Relaxed structures from a DFT study of Ti(NMe2)4 adsorbed on Ge(100)-(2×1), with one Cl on each dimer atom

They can include metastable forms and reference structures, such as a clean host or a free molecule. Learned potentials proposed many of the starting structures, and made any amorphous part.

A slab (C8Cl8Ge56H40N4Ti), relaxed in r2SCAN+rVV10 with the first 32 atoms held:
117
Lattice="11.3135 0 0 0 11.3135 0 0 0 35" pbc="T T F"
H 3.676 0.848 5.005
H 9.331 0.846 5
H 4.809 1.98 5.005
H 10.467 1.982 5
H 0.846 3.675 5
H 6.505 3.676 5.005
H 1.982 4.811 5
H 7.637 4.809 5.005
H 3.675 6.503 5
H 9.333 6.505 5.005
H 4.811 7.639 5
H 10.465 7.637 5.005
H 0.848 9.333 5.005
H 6.503 9.331 5
H 1.98 10.465 5.005
H 7.639 10.467 5
Ge 2.828 0 5.937
Ge 8.485 0 5.937
Ge 0 2.828 5.937
Ge 5.657 2.828 5.937
Ge 2.828 5.657 5.937
Ge 8.485 5.657 5.937
Ge 0 8.485 5.937
Ge 5.657 8.485 5.937
Ge 1.414 1.414 7.351
Ge 7.071 1.414 7.351
Ge 4.243 4.243 7.351
Ge 9.899 4.243 7.351
Ge 1.414 7.071 7.351
Ge 7.071 7.071 7.351
Ge 4.243 9.899 7.351
Ge 9.899 9.899 7.351
Ge 11.285 0.024 8.749
Ge 2.867 8.444 8.748
Ge 8.493 2.822 8.76
Ge 2.811 2.851 8.759
Ge 0.017 5.641 8.762
Ge 5.644 5.668 8.762
Ge 8.463 8.509 8.762
Ge 5.675 11.294 8.757
Ge 1.422 9.887 10.037
Ge 4.251 1.421 10.092
Ge 7.067 4.247 10.126
Ge 9.885 7.065 10.101
Ge 9.886 1.426 10.232
Ge 1.427 4.257 10.246
Ge 4.259 7.055 10.257
Ge 7.056 9.895 10.25
Ge 0.029 8.484 11.421
Ge 2.822 11.289 11.409
Ge 5.654 2.82 11.502
Ge 8.465 5.68 11.513
Ge 8.458 0.022 11.686
Ge 11.306 2.845 11.667
Ge 2.867 5.633 11.732
Ge 5.671 8.459 11.724
Ge 1.478 1.346 12.912
Ge 9.965 9.844 12.913
Ge 9.835 4.305 13.007
Ge 1.375 7.149 12.993
Ge 4.161 9.955 12.968
Ge 6.994 1.481 13.058
Ge 4.347 4.153 13.09
Ge 7.098 6.972 13.117
Ge 10.813 6.196 14.217
Ge 9.053 8.002 14.209
Ge 2.249 9.084 14.229
Ge 0.474 10.838 14.175
Ge 5.115 0.46 14.279
Ge 3.296 2.244 14.259
Ge 8.007 3.339 14.321
Ge 6.165 5.1 14.484
H 3.658 6.381 14.978
H 5.537 7.899 15.486
H 3.558 4.828 15.86
C 3.947 5.843 15.896
Cl 8.956 2.587 16.116
Cl 2.21 2.654 16.097
N 5.408 5.844 16.098
Cl 5.729 10.868 16.148
Cl 0.145 5.77 16.245
Cl 8.883 8.803 16.221
Cl 11.302 11.302 16.219
C 5.828 7.235 16.314
Cl 2.597 8.873 16.362
Cl 5.531 2.896 16.468
H 6.9 7.298 16.461
H 8.102 5.478 16.706
H 3.481 6.367 16.726
H 5.333 7.61 17.212
C 8.407 5.593 17.752
H 9.229 4.886 17.92
H 8.807 6.606 17.875
Ti 5.656 4.507 18.227
H 2.9 4.1 18.347
H 2.245 5.745 18.365
H 7.344 2.327 18.627
N 7.309 5.34 18.655
C 2.922 5.052 18.886
N 4.271 5.573 18.96
H 6.171 1.141 19.197
H 3.735 7.592 19.239
C 6.643 2.105 19.434
N 5.657 3.16 19.579
C 4.352 6.808 19.704
H 5.382 7.161 19.745
H 2.504 4.88 19.887
C 7.755 5.434 20.032
H 8.548 4.703 20.247
H 8.167 6.433 20.233
H 7.218 1.983 20.363
H 4.23 2.036 20.657
C 4.83 2.955 20.74
H 6.93 5.258 20.721
H 3.984 6.678 20.732
H 4.153 3.795 20.886
H 5.447 2.852 21.646

A slab (C8Cl8Ge56H40N4Ti), relaxed in r2SCAN+rVV10 with the first 32 atoms held:
117
Lattice="11.3135 0 0 0 11.3135 0 0 0 35" pbc="T T F"
H 3.676 0.848 5.005
H 9.331 0.846 5
H 4.809 1.98 5.005
H 10.467 1.982 5
H 0.846 3.675 5
H 6.505 3.676 5.005
H 1.982 4.811 5
H 7.637 4.809 5.005
H 3.675 6.503 5
H 9.333 6.505 5.005
H 4.811 7.639 5
H 10.465 7.637 5.005
H 0.848 9.333 5.005
H 6.503 9.331 5
H 1.98 10.465 5.005
H 7.639 10.467 5
Ge 2.828 0 5.937
Ge 8.485 0 5.937
Ge 0 2.828 5.937
Ge 5.657 2.828 5.937
Ge 2.828 5.657 5.937
Ge 8.485 5.657 5.937
Ge 0 8.485 5.937
Ge 5.657 8.485 5.937
Ge 1.414 1.414 7.351
Ge 7.071 1.414 7.351
Ge 4.243 4.243 7.351
Ge 9.899 4.243 7.351
Ge 1.414 7.071 7.351
Ge 7.071 7.071 7.351
Ge 4.243 9.899 7.351
Ge 9.899 9.899 7.351
Ge 11.298 0.02 8.763
Ge 2.814 2.839 8.76
Ge 8.505 2.811 8.752
Ge 0.034 5.62 8.754
Ge 5.631 5.689 8.759
Ge 2.843 8.472 8.755
Ge 8.458 8.506 8.751
Ge 5.666 11.302 8.763
Ge 4.231 1.411 10.123
Ge 7.067 4.246 10.076
Ge 9.902 7.06 10.055
Ge 1.423 9.904 10.105
Ge 9.906 1.427 10.242
Ge 4.225 7.083 10.249
Ge 7.06 9.902 10.238
Ge 1.432 4.227 10.255
Ge 8.502 5.651 11.434
Ge 11.303 8.463 11.43
Ge 5.656 2.854 11.464
Ge 2.825 11.302 11.522
Ge 8.476 0.014 11.668
Ge 0.031 2.805 11.72
Ge 2.839 5.648 11.714
Ge 5.628 8.511 11.704
Ge 7.13 7.012 12.94
Ge 9.961 9.841 12.937
Ge 6.984 1.474 12.977
Ge 4.316 4.171 13.044
Ge 9.864 4.315 12.992
Ge 1.33 7.126 12.991
Ge 1.495 1.33 13.087
Ge 4.183 9.985 13.095
Ge 8.003 3.327 14.201
Ge 6.26 5.132 14.222
Ge 10.72 6.244 14.247
Ge 8.954 8.011 14.187
Ge 5.147 0.583 14.337
Ge 2.297 8.95 14.286
Ge 0.476 10.729 14.282
Ge 3.297 2.386 14.396
H 2.218 5.196 15.215
H 0.478 3.232 15.364
N 2.556 3.188 15.897
H 3.821 4.872 15.918
C 2.766 4.624 15.982
C 1.163 2.845 16.14
Cl 6.248 11.264 16.104
H 1.038 1.772 16.223
Cl 8.597 2.864 16.237
Cl 2.858 8.02 16.166
Cl 8.389 8.462 16.217
Cl 10.814 11.043 16.197
Cl 6.085 5.705 16.315
Cl 10.957 5.947 16.382
Cl 2.908 0.027 16.602
H 2.403 4.981 16.951
H 0.847 3.297 17.084
H 5.899 2.677 17.371
H 4.17 2.949 17.648
C 5.128 2.757 18.148
H 4.988 9.872 18.437
Ti 3.411 0.667 18.784
H 7.095 1.046 18.802
H 0.043 1.737 18.774
H 5.37 3.63 18.769
N 5.058 1.544 18.942
H 0.787 0.153 19.005
H 3.97 8.537 18.978
H 1.386 3.777 19.326
C 4.457 9.464 19.306
C 0.733 1.169 19.413
N 2.049 1.78 19.451
C 6.314 1.196 19.56
N 3.486 10.417 19.816
C 2.035 3.136 19.941
H 3.042 3.554 19.933
H 6.211 0.281 20.143
H 5.206 9.211 20.068
H 6.654 1.996 20.23
H 0.293 1.106 20.417
H 2.149 9.012 20.638
C 2.712 9.912 20.922
H 1.652 3.181 20.97
H 2.007 10.667 21.268
H 3.362 9.64 21.765

A slab (C8Cl8Ge56H40N4Ti), relaxed in r2SCAN+rVV10 with the first 32 atoms held:
117
Lattice="11.3135 0 0 0 11.3135 0 0 0 35" pbc="T T F"
H 3.676 0.848 5.005
H 9.331 0.846 5
H 4.809 1.98 5.005
H 10.467 1.982 5
H 0.846 3.675 5
H 6.505 3.676 5.005
H 1.982 4.811 5
H 7.637 4.809 5.005
H 3.675 6.503 5
H 9.333 6.505 5.005
H 4.811 7.639 5
H 10.465 7.637 5.005
H 0.848 9.333 5.005
H 6.503 9.331 5
H 1.98 10.465 5.005
H 7.639 10.467 5
Ge 2.828 0 5.937
Ge 8.485 0 5.937
Ge 0 2.828 5.937
Ge 5.657 2.828 5.937
Ge 2.828 5.657 5.937
Ge 8.485 5.657 5.937
Ge 0 8.485 5.937
Ge 5.657 8.485 5.937
Ge 1.414 1.414 7.351
Ge 7.071 1.414 7.351
Ge 4.243 4.243 7.351
Ge 9.899 4.243 7.351
Ge 1.414 7.071 7.351
Ge 7.071 7.071 7.351
Ge 4.243 9.899 7.351
Ge 9.899 9.899 7.351
Ge 11.293 0.02 8.757
Ge 2.81 2.848 8.756
Ge 8.504 2.81 8.757
Ge 0.019 5.638 8.758
Ge 5.638 5.676 8.758
Ge 2.848 8.466 8.757
Ge 8.465 8.505 8.756
Ge 5.676 11.294 8.758
Ge 4.243 1.416 10.093
Ge 7.071 4.242 10.095
Ge 9.895 7.071 10.094
Ge 1.414 9.9 10.091
Ge 9.898 1.415 10.242
Ge 1.416 4.241 10.241
Ge 4.243 7.071 10.243
Ge 7.071 9.897 10.242
Ge 2.826 0.003 11.465
Ge 5.658 2.827 11.471
Ge 8.478 5.661 11.471
Ge -0.001 8.485 11.464
Ge 8.483 0 11.696
Ge 0 2.829 11.694
Ge 2.831 5.653 11.695
Ge 5.658 8.483 11.698
Ge 1.474 1.352 13.01
Ge 7.007 1.473 13.015
Ge 4.313 4.183 13.012
Ge 9.834 4.305 13.002
Ge 7.123 7.002 13.022
Ge 1.35 7.13 13.002
Ge 9.963 9.839 13.006
Ge 4.179 9.964 13.001
Ge 2.306 9.004 14.247
Ge 5.128 0.52 14.266
Ge 3.348 2.313 14.258
Ge 7.966 3.35 14.258
Ge 6.175 5.13 14.299
Ge 10.787 6.179 14.255
Ge 9.006 7.965 14.251
Ge 0.524 10.788 14.263
Cl 8.554 2.795 16.257
Cl 2.818 2.875 16.27
Cl 5.673 5.606 16.344
Cl 11.295 5.668 16.285
Cl 2.838 8.46 16.262
Cl 8.499 8.494 16.279
Cl 0.026 11.296 16.296
Cl 5.632 11.276 16.287
H 5.659 2.655 17.746
H 5.833 8.175 17.759
H 3.032 5.538 18.096
H 7.727 6.488 18.37
H 6.782 3.781 18.512
H 1.846 6.756 18.581
C 6.024 3.024 18.716
H 4.357 8.09 18.742
C 5.444 7.993 18.771
H 3.528 2.123 18.905
H 1.512 5.034 18.855
C 2.304 5.8 18.874
H 6.515 2.176 19.22
N 5.816 6.689 19.266
C 7.249 6.511 19.36
H 5.84 8.793 19.417
N 4.952 3.565 19.515
C 3.943 2.573 19.818
H 7.49 5.57 19.866
H 7.717 7.323 19.937
Ti 4.765 5.353 20.175
N 2.94 5.888 20.172
H 4.359 1.751 20.42
H 3.119 3.018 20.382
H 1.556 7.223 21.035
C 2.022 6.245 21.223
H 1.205 5.512 21.314
N 5.3 5.333 22.01
H 5.389 7.431 21.998
H 2.544 6.292 22.179
H 5.318 3.269 22.342
C 5.57 6.591 22.673
C 5.524 4.199 22.873
H 6.614 6.652 23.017
H 6.564 4.164 23.232
H 4.929 6.725 23.557
H 4.878 4.238 23.763

A slab (C8Cl8Ge56H40N4Ti), relaxed in r2SCAN+rVV10 with the first 32 atoms held:
117
Lattice="11.3135 0 0 0 11.3135 0 0 0 35" pbc="T T F"
H 3.676 0.848 5.005
H 9.331 0.846 5
H 4.809 1.98 5.005
H 10.467 1.982 5
H 0.846 3.675 5
H 6.505 3.676 5.005
H 1.982 4.811 5
H 7.637 4.809 5.005
H 3.675 6.503 5
H 9.333 6.505 5.005
H 4.811 7.639 5
H 10.465 7.637 5.005
H 0.848 9.333 5.005
H 6.503 9.331 5
H 1.98 10.465 5.005
H 7.639 10.467 5
Ge 2.828 0 5.937
Ge 8.485 0 5.937
Ge 0 2.828 5.937
Ge 5.657 2.828 5.937
Ge 2.828 5.657 5.937
Ge 8.485 5.657 5.937
Ge 0 8.485 5.937
Ge 5.657 8.485 5.937
Ge 1.414 1.414 7.351
Ge 7.071 1.414 7.351
Ge 4.243 4.243 7.351
Ge 9.899 4.243 7.351
Ge 1.414 7.071 7.351
Ge 7.071 7.071 7.351
Ge 4.243 9.899 7.351
Ge 9.899 9.899 7.351
Ge 11.293 0.019 8.757
Ge 2.811 2.848 8.756
Ge 8.503 2.81 8.758
Ge 0.02 5.637 8.757
Ge 5.639 5.675 8.759
Ge 2.849 8.463 8.756
Ge 8.465 8.504 8.756
Ge 5.676 11.295 8.758
Ge 4.245 1.417 10.096
Ge 7.07 4.24 10.099
Ge 9.897 7.07 10.092
Ge 1.415 9.897 10.088
Ge 9.897 1.415 10.241
Ge 1.418 4.242 10.241
Ge 4.243 7.069 10.244
Ge 7.07 9.898 10.241
Ge 5.655 2.83 11.48
Ge 8.484 5.658 11.47
Ge 0 8.485 11.462
Ge 2.828 11.311 11.461
Ge 8.482 -0.001 11.694
Ge 0.002 2.828 11.691
Ge 2.832 5.653 11.699
Ge 5.658 8.483 11.697
Ge 1.476 1.347 13
Ge 7.009 1.472 13.017
Ge 4.309 4.186 13.029
Ge 9.842 4.304 13.005
Ge 7.128 7.003 13.015
Ge 1.351 7.133 13.003
Ge 9.963 9.838 13.001
Ge 4.179 9.962 13.003
Ge 9.007 7.965 14.248
Ge 5.13 0.517 14.268
Ge 3.343 2.303 14.258
Ge 7.968 3.352 14.253
Ge 6.188 5.133 14.293
Ge 10.79 6.182 14.257
Ge 2.304 9.008 14.252
Ge 0.521 10.79 14.258
Cl 2.759 2.821 16.266
Cl 8.501 2.846 16.281
Cl 11.304 5.678 16.289
Cl 2.836 8.469 16.272
Cl 8.49 8.502 16.27
Cl -0.001 11.304 16.284
Cl 5.641 11.272 16.287
Cl 5.788 5.6 16.363
H 5.657 2.668 17.747
H 5.408 8.168 17.719
H 8.28 5.502 18.207
H 3.504 6.467 18.261
H 4.497 3.761 18.506
C 5.269 3.019 18.715
H 9.397 6.781 18.698
C 5.766 7.988 18.743
H 6.852 8.083 18.744
H 7.794 2.197 18.918
C 8.952 5.825 19.011
H 9.766 5.085 19.075
H 4.791 2.156 19.204
N 5.379 6.684 19.229
C 3.943 6.504 19.269
H 5.349 8.789 19.374
N 6.316 3.58 19.533
C 7.352 2.616 19.833
H 3.684 5.569 19.777
H 3.45 7.323 19.815
Ti 6.429 5.375 20.188
N 8.238 5.953 20.265
H 6.953 1.77 20.414
H 8.152 3.076 20.418
H 9.534 7.362 21.148
C 9.082 6.379 21.352
H 9.911 5.674 21.521
N 5.798 5.349 21.991
H 5.682 7.445 21.966
H 5.792 3.286 22.331
H 8.505 6.451 22.273
C 5.479 6.605 22.635
C 5.548 4.215 22.848
H 4.419 6.654 22.926
H 4.492 4.168 23.156
H 6.074 6.751 23.549
H 6.148 4.266 23.768

A slab (C8Cl8Ge56H40N4Ti), relaxed in r2SCAN+rVV10 with the first 32 atoms held:
117
Lattice="11.3135 0 0 0 11.3135 0 0 0 35" pbc="T T F"
H 3.676 0.848 5.005
H 9.331 0.846 5
H 4.809 1.98 5.005
H 10.467 1.982 5
H 0.846 3.675 5
H 6.505 3.676 5.005
H 1.982 4.811 5
H 7.637 4.809 5.005
H 3.675 6.503 5
H 9.333 6.505 5.005
H 4.811 7.639 5
H 10.465 7.637 5.005
H 0.848 9.333 5.005
H 6.503 9.331 5
H 1.98 10.465 5.005
H 7.639 10.467 5
Ge 2.828 0 5.937
Ge 8.485 0 5.937
Ge 0 2.828 5.937
Ge 5.657 2.828 5.937
Ge 2.828 5.657 5.937
Ge 8.485 5.657 5.937
Ge 0 8.485 5.937
Ge 5.657 8.485 5.937
Ge 1.414 1.414 7.351
Ge 7.071 1.414 7.351
Ge 4.243 4.243 7.351
Ge 9.899 4.243 7.351
Ge 1.414 7.071 7.351
Ge 7.071 7.071 7.351
Ge 4.243 9.899 7.351
Ge 9.899 9.899 7.351
Ge 11.286 0.023 8.749
Ge 2.814 2.849 8.758
Ge 8.494 2.819 8.762
Ge 0.015 5.641 8.759
Ge 5.645 5.667 8.762
Ge 2.865 8.447 8.752
Ge 8.46 8.512 8.76
Ge 5.673 11.295 8.757
Ge 1.42 9.891 10.046
Ge 4.25 1.419 10.098
Ge 7.066 4.244 10.127
Ge 9.88 7.066 10.094
Ge 9.887 1.42 10.234
Ge 1.428 4.256 10.238
Ge 4.266 7.059 10.254
Ge 7.054 9.899 10.251
Ge 0.016 8.486 11.419
Ge 2.821 11.293 11.422
Ge 5.654 2.817 11.511
Ge 8.466 5.68 11.506
Ge 8.456 0.021 11.693
Ge -0.001 2.841 11.659
Ge 2.869 5.635 11.718
Ge 5.678 8.46 11.728
Ge 1.476 1.354 12.927
Ge 9.954 9.835 12.929
Ge 9.845 4.304 12.986
Ge 1.38 7.154 12.973
Ge 4.168 9.957 12.977
Ge 7.006 1.49 13.073
Ge 4.331 4.152 13.087
Ge 7.101 6.962 13.118
Ge 10.841 6.178 14.199
Ge 9.07 7.968 14.219
Ge 2.24 9.088 14.218
Ge 0.464 10.84 14.172
Ge 5.12 0.469 14.283
Ge 3.301 2.24 14.278
Ge 8.024 3.363 14.32
Ge 6.146 5.089 14.485
H 3.486 6.211 15.05
H 5.24 7.863 15.211
H 3.597 4.701 15.994
C 3.882 5.75 15.967
Cl 9.015 2.655 16.109
N 5.349 5.907 16.072
C 5.627 7.353 16.105
Cl 2.288 2.574 16.171
Cl 0.21 5.725 16.211
H 6.691 7.553 16.187
Cl 5.682 10.904 16.185
Cl 11.257 11.282 16.213
Cl 5.643 3.001 16.337
Cl 8.912 8.633 16.287
Cl 2.522 8.839 16.358
H 3.409 6.271 16.799
H 5.124 7.79 16.966
H 7.775 6.217 17.247
H 9.126 5.09 17.414
C 8.331 5.605 17.962
H 4.438 1.791 18.112
Ti 5.66 4.737 18.13
N 7.46 4.664 18.629
H 8.807 6.299 18.67
H 3.185 7.387 18.795
H 3.025 5.623 18.941
N 5.01 6.324 19.003
C 4.392 2.103 19.149
H 8.957 3.258 19.054
H 5.435 8.388 19.175
N 4.863 3.466 19.328
C 3.598 6.49 19.28
H 6.837 7.314 19.316
H 3.353 2.007 19.495
C 8.161 3.817 19.563
C 5.779 7.414 19.557
H 4.997 1.406 19.747
H 7.473 3.106 20.016
H 8.633 4.414 20.357
H 3.423 6.6 20.361
C 4.725 3.82 20.735
H 5.681 7.451 20.653
H 5.123 4.812 20.937
H 3.672 3.787 21.052
H 5.268 3.099 21.362

A slab (C8Cl8Ge56H40N4Ti), relaxed in r2SCAN+rVV10 with the first 32 atoms held:
117
Lattice="11.3135 0 0 0 11.3135 0 0 0 35" pbc="T T F"
H 3.676 0.848 5.005
H 9.331 0.846 5
H 4.809 1.98 5.005
H 10.467 1.982 5
H 0.846 3.675 5
H 6.505 3.676 5.005
H 1.982 4.811 5
H 7.637 4.809 5.005
H 3.675 6.503 5
H 9.333 6.505 5.005
H 4.811 7.639 5
H 10.465 7.637 5.005
H 0.848 9.333 5.005
H 6.503 9.331 5
H 1.98 10.465 5.005
H 7.639 10.467 5
Ge 2.828 0 5.937
Ge 8.485 0 5.937
Ge 0 2.828 5.937
Ge 5.657 2.828 5.937
Ge 2.828 5.657 5.937
Ge 8.485 5.657 5.937
Ge 0 8.485 5.937
Ge 5.657 8.485 5.937
Ge 1.414 1.414 7.351
Ge 7.071 1.414 7.351
Ge 4.243 4.243 7.351
Ge 9.899 4.243 7.351
Ge 1.414 7.071 7.351
Ge 7.071 7.071 7.351
Ge 4.243 9.899 7.351
Ge 9.899 9.899 7.351
Ge 11.293 0.019 8.756
Ge 2.81 2.848 8.758
Ge 8.504 2.809 8.758
Ge 0.019 5.638 8.757
Ge 5.638 5.675 8.757
Ge 2.848 8.466 8.758
Ge 8.465 8.505 8.758
Ge 5.677 11.294 8.757
Ge 4.245 1.414 10.093
Ge 7.071 4.243 10.095
Ge 9.899 7.071 10.095
Ge 1.412 9.9 10.092
Ge 9.898 1.412 10.242
Ge 1.414 4.244 10.241
Ge 4.245 7.071 10.241
Ge 7.07 9.9 10.243
Ge 2.828 0 11.463
Ge 5.661 2.826 11.47
Ge 8.484 5.658 11.47
Ge -0.001 8.486 11.468
Ge 11.311 2.83 11.691
Ge 2.83 5.658 11.693
Ge 5.658 8.485 11.698
Ge 8.484 11.312 11.699
Ge 1.475 1.354 13.001
Ge 7.012 1.476 13.017
Ge 4.307 4.181 13.005
Ge 9.833 4.301 13.007
Ge 7.134 7.009 13.016
Ge 1.354 7.136 13.006
Ge 9.959 9.833 13.014
Ge 4.175 9.959 13.006
Ge 5.127 0.522 14.251
Ge 3.349 2.308 14.253
Ge 7.969 3.347 14.279
Ge 6.181 5.13 14.26
Ge 10.8 6.17 14.253
Ge 9.015 7.953 14.271
Ge 2.3 9.012 14.266
Ge 0.52 10.799 14.255
Cl 11.304 0.038 16.27
Cl 2.84 2.819 16.282
Cl 8.486 2.86 16.315
Cl 0.033 5.623 16.264
Cl 5.631 5.668 16.275
Cl 2.807 8.496 16.294
Cl 8.519 8.457 16.308
Cl 5.618 11.306 16.28
H 8.47 11.215 17.682
H 8.293 5.326 17.865
H 11.089 2.677 18.11
H 7.354 1.027 18.461
H 6.428 3.629 18.481
H 0.962 3.901 18.582
C 8.094 0.25 18.656
H 1.305 2.181 18.855
C 0.51 2.943 18.88
C 8.679 5.173 18.883
H 9.763 5.285 18.856
H 10.571 10.62 18.852
H 7.579 10.712 19.128
N 8.322 3.876 19.402
N 9.161 0.753 19.487
C 6.891 3.669 19.478
H 8.264 5.98 19.508
C 10.151 11.05 19.773
H 6.661 2.726 19.988
H 6.399 4.475 20.043
Ti 9.369 2.513 20.238
N 11.201 3.033 20.183
H 9.717 10.215 20.346
H 10.977 0.152 20.356
H 1.27 4.386 21.02
C 0.817 3.404 21.221
H 1.643 2.68 21.301
N 8.887 2.461 22.09
H 8.454 4.512 22.145
H 0.308 3.451 22.183
H 9.215 0.411 22.372
C 8.444 3.64 22.801
C 8.88 1.286 22.929
H 7.422 3.516 23.191
H 7.873 1.074 23.318
H 9.093 3.856 23.663
H 9.542 1.411 23.8

A slab (C8Cl8Ge56H40N4Ti), relaxed in r2SCAN+rVV10 with the first 32 atoms held:
117
Lattice="11.3135 0 0 0 11.3135 0 0 0 35" pbc="T T F"
H 3.676 0.848 5.005
H 9.331 0.846 5
H 4.809 1.98 5.005
H 10.467 1.982 5
H 0.846 3.675 5
H 6.505 3.676 5.005
H 1.982 4.811 5
H 7.637 4.809 5.005
H 3.675 6.503 5
H 9.333 6.505 5.005
H 4.811 7.639 5
H 10.465 7.637 5.005
H 0.848 9.333 5.005
H 6.503 9.331 5
H 1.98 10.465 5.005
H 7.639 10.467 5
Ge 2.828 0 5.937
Ge 8.485 0 5.937
Ge 0 2.828 5.937
Ge 5.657 2.828 5.937
Ge 2.828 5.657 5.937
Ge 8.485 5.657 5.937
Ge 0 8.485 5.937
Ge 5.657 8.485 5.937
Ge 1.414 1.414 7.351
Ge 7.071 1.414 7.351
Ge 4.243 4.243 7.351
Ge 9.899 4.243 7.351
Ge 1.414 7.071 7.351
Ge 7.071 7.071 7.351
Ge 4.243 9.899 7.351
Ge 9.899 9.899 7.351
Ge 11.294 0.02 8.758
Ge 2.809 2.848 8.758
Ge 8.505 2.809 8.754
Ge 0.019 5.638 8.758
Ge 5.638 5.676 8.759
Ge 2.848 8.465 8.754
Ge 8.465 8.505 8.758
Ge 5.675 11.295 8.757
Ge 4.243 1.414 10.097
Ge 7.073 4.24 10.093
Ge 9.899 7.072 10.096
Ge 1.415 9.898 10.091
Ge 9.899 1.419 10.241
Ge 1.413 4.244 10.243
Ge 4.238 7.07 10.241
Ge 7.069 9.9 10.242
Ge 5.658 2.83 11.47
Ge 8.489 5.652 11.468
Ge 0.002 8.488 11.468
Ge 2.829 11.308 11.468
Ge 8.485 0.005 11.691
Ge 11.311 2.833 11.697
Ge 2.825 5.66 11.698
Ge 5.65 8.485 11.691
Ge 1.474 1.349 13.001
Ge 7.011 1.476 13.012
Ge 4.303 4.183 13.009
Ge 9.842 4.311 13.024
Ge 7.126 7.004 12.995
Ge 1.348 7.137 13.017
Ge 9.962 9.845 13.003
Ge 4.179 9.957 13.017
Ge 3.35 2.3 14.246
Ge 8.988 7.976 14.24
Ge 5.135 0.522 14.261
Ge 7.962 3.353 14.262
Ge 6.178 5.136 14.264
Ge 10.782 6.199 14.277
Ge 2.3 9.011 14.273
Ge 0.518 10.798 14.266
Cl 8.379 8.538 16.231
Cl 5.636 0.027 16.297
Cl 11.302 0.025 16.286
Cl 2.812 2.812 16.27
Cl 8.491 2.848 16.291
Cl 5.669 5.647 16.298
Cl 11.299 5.747 16.324
Cl 2.809 8.491 16.305
H 0.107 3.156 17.747
H 0.026 8.594 17.892
H 2.152 4.681 18.105
H 9.187 5.751 18.169
H 9.822 8.041 18.614
C 11.244 3.229 18.83
H 7.856 4.752 18.756
H 7.736 6.521 18.83
C 10.804 8.454 18.843
H 10.167 3.182 19.003
C 8.426 5.672 18.952
C 1.902 4.573 19.17
H 2.162 8.239 19.231
H 0.392 2.343 19.292
H 10.655 9.456 19.277
N 0.476 4.447 19.381
H 2.441 3.693 19.549
H 2.296 5.453 19.686
N 0.215 7.591 19.744
C 1.498 8.145 20.105
N 9.031 5.651 20.268
Ti 10.92 5.852 20.349
H 1.391 9.153 20.534
H 1.998 7.518 20.847
H 7.5 4.551 21.21
C 8.059 5.492 21.322
H 7.323 6.309 21.318
H 1.341 3.917 22.04
N 0.208 5.666 22.146
H 8.551 5.477 22.296
H 10.505 7.461 22.543
C 1.068 4.687 22.762
H 1.993 5.145 23.147
C 11.136 6.726 23.053
H 0.699 7.261 23.45
H 0.574 4.198 23.614
H 10.57 6.337 23.912

A slab (C8Cl8Ge56H40N4Ti), relaxed in r2SCAN+rVV10 with the first 32 atoms held:
117
Lattice="11.3135 0 0 0 11.3135 0 0 0 35" pbc="T T F"
H 3.676 0.848 5.005
H 9.331 0.846 5
H 4.809 1.98 5.005
H 10.467 1.982 5
H 0.846 3.675 5
H 6.505 3.676 5.005
H 1.982 4.811 5
H 7.637 4.809 5.005
H 3.675 6.503 5
H 9.333 6.505 5.005
H 4.811 7.639 5
H 10.465 7.637 5.005
H 0.848 9.333 5.005
H 6.503 9.331 5
H 1.98 10.465 5.005
H 7.639 10.467 5
Ge 2.828 0 5.937
Ge 8.485 0 5.937
Ge 0 2.828 5.937
Ge 5.657 2.828 5.937
Ge 2.828 5.657 5.937
Ge 8.485 5.657 5.937
Ge 0 8.485 5.937
Ge 5.657 8.485 5.937
Ge 1.414 1.414 7.351
Ge 7.071 1.414 7.351
Ge 4.243 4.243 7.351
Ge 9.899 4.243 7.351
Ge 1.414 7.071 7.351
Ge 7.071 7.071 7.351
Ge 4.243 9.899 7.351
Ge 9.899 9.899 7.351
Ge 11.294 0.018 8.754
Ge 8.501 2.813 8.757
Ge 2.808 2.851 8.754
Ge 0.019 5.641 8.763
Ge 5.637 5.677 8.758
Ge 2.851 8.461 8.757
Ge 8.469 8.5 8.758
Ge 5.675 11.294 8.757
Ge 4.239 1.416 10.088
Ge 7.07 4.248 10.097
Ge 9.891 7.063 10.108
Ge 1.411 9.892 10.086
Ge 9.902 1.418 10.232
Ge 1.429 4.255 10.245
Ge 4.249 7.072 10.249
Ge 7.062 9.886 10.236
Ge 5.646 2.836 11.461
Ge 8.463 5.664 11.493
Ge 0.007 8.478 11.47
Ge 2.824 11.309 11.452
Ge 0.006 2.84 11.676
Ge 2.851 5.658 11.72
Ge 5.67 8.465 11.713
Ge 8.481 11.306 11.665
Ge 1.479 1.366 12.981
Ge 7.009 1.469 12.964
Ge 4.342 4.187 13.046
Ge 9.846 4.304 12.996
Ge 1.363 7.138 13.032
Ge 9.95 9.839 12.985
Ge 4.175 9.957 12.993
Ge 7.096 6.964 13.078
Ge 5.144 0.514 14.225
Ge 3.358 2.292 14.242
Ge 8.002 3.296 14.236
Ge 9 7.97 14.239
Ge 0.494 10.826 14.22
Ge 10.783 6.185 14.255
Ge 2.275 9.061 14.259
Ge 6.201 5.04 14.406
H 3.722 5.709 15.711
Cl 8.625 2.517 16.163
N 5.712 5.161 16.157
Cl 5.653 11.236 16.233
Cl 0.002 0.011 16.26
Cl 2.789 2.75 16.279
Cl 11.277 5.65 16.292
Cl 8.519 8.528 16.269
Cl 2.656 8.747 16.359
C 4.49 5.884 16.47
H 4.665 6.961 16.561
H 7.698 4.966 16.859
C 6.746 5.403 17.159
H 6.888 6.472 17.346
H 4.095 5.524 17.426
H 5.566 2.359 17.891
H 8.001 11.107 17.989
H 6.44 4.931 18.099
H 3.658 0.735 18.252
H 9.254 0.855 18.644
H 9.506 10.409 18.596
C 8.76 11.195 18.774
C 5.856 2.189 18.937
Cl 5.862 8.789 18.871
H 6.94 2.279 19.013
C 3.996 0.68 19.293
N 5.429 0.892 19.401
H 5.4 2.989 19.539
H 3.722 11.003 19.676
H 3.44 1.428 19.875
Ti 6.325 10.695 20.067
N 8.166 11.079 20.092
H 9.634 0.862 21.124
H 9.906 10.428 21.087
C 9.128 11.2 21.16
H 7.002 8.778 21.823
N 5.788 10.495 21.861
H 8.634 11.108 22.127
H 4.517 0.804 22.176
C 6.322 9.308 22.498
C 4.886 11.239 22.703
H 5.524 8.606 22.777
H 4.026 10.628 23.011
H 6.885 9.561 23.408
H 5.39 0.264 23.62
